Be2NiPdO6 (R3)

This crystal was derived from MgNiO3 (R-3; itself a constructed crystal) by replacing 50% of the Ni by Pd in an ordered pattern, then replacing Mg by Be.

Structure relaxed by HSE06 in the program VASP. Also run on that structure: RPA@r2SCAN (VASP). Relaxed separately: r2SCAN (VASP).

Computing times, on virtual CPUs of a shared AMD EPYC server
Method | k-points | One run
HSE06 (VASP) | 3×3×3 | not given
r2SCAN (VASP) | 7×7×7 | not given
RPA@r2SCAN (VASP) | n/a | not given
PBEsol+DMFT (w2dynamics) | 10×10×10 | 11 min on 8 CPUs
One run is the wall time to compute the 10-atom cell from scratch, at fixed geometry with those k-points, plus any analysis of its bands, orbitals and charges, which differs between methods. Semilocal runs correct the energies, forces and stresses of HSE06 (VASP) for a coarse k-mesh, and a single run's time leaves them out. The RPA's time for a cell covers about twenty starts of its program, on the primitive cell and several k-meshes, which count as one run. DMFT's k-points and times are for primitive cells, which can have fewer atoms, and one run covers its bands and all the iterations of its loop.

A machine-learned potential finds that this structure, once disturbed, distorts and gains at least 92 meV per atom. The properties listed below are for a state with no moment on Ni. The RPA's numerical error is about 5 meV per atom in a crystal with a clear gap and 15 in one without, or at times three times that, so it doesn't resolve smaller differences. Its formation energies count from magnetic elements whose own energies can be 0.1 to 0.2 eV per atom off. The HSE06 k-mesh is coarse, which can put its gap about 0.05 eV off.

data_Be2NiPdO6
_symmetry_space_group_name_H-M 'R3'
_symmetry_Int_Tables_number 146
_cell_length_a 4.747
_cell_length_b 4.747
_cell_length_c 14.333
_cell_angle_alpha 90
_cell_angle_beta 90
_cell_angle_gamma 120
loop_
_atom_site_label
_atom_site_fract_x
_atom_site_fract_y
_atom_site_fract_z
O1 0.0052 0.3457 0.2599
O2 0.3432 0.3207 0.0746
Be1 0 0 0.0862
Be2 0 0 0.9093
Pd1 0 0 0.3355
Ni1 0 0 0.6656

Property | HSE06 | r2SCAN | RPA@r2SCAN
Band gap (eV) | 2.85 | 1.39 | n/a
Formation energy (eV/atom) | −1.258 | −1.425 | −1.337
Volume per atom (Å³) | 9.32 | 8.90 | n/a
Harmonic-mean electron mass (m_e) | n/a | 1.919 | n/a

In HSE06 the gap is nearly direct. Dynamical mean-field theory (PBEsol+DMFT in w2dynamics; U = 8.9 eV and J = 0.93 eV on Ni d; U = 5.2 eV and J = 0.7 eV on Pd d; a static U of 8 eV on O p) describes the paramagnet at 600 K. Such results depend on U and J, and a gap is typically 0.6 eV off. The paramagnet is an insulator, whose states are 46% Pd and Ni d just below the gap and 49% just above. It has a gap of about 1.8 eV and no large unscreened d moment.

At 0 K, the machine-learned potential PET-OMat-S finds no imaginary vibration in a supercell of 80 atoms.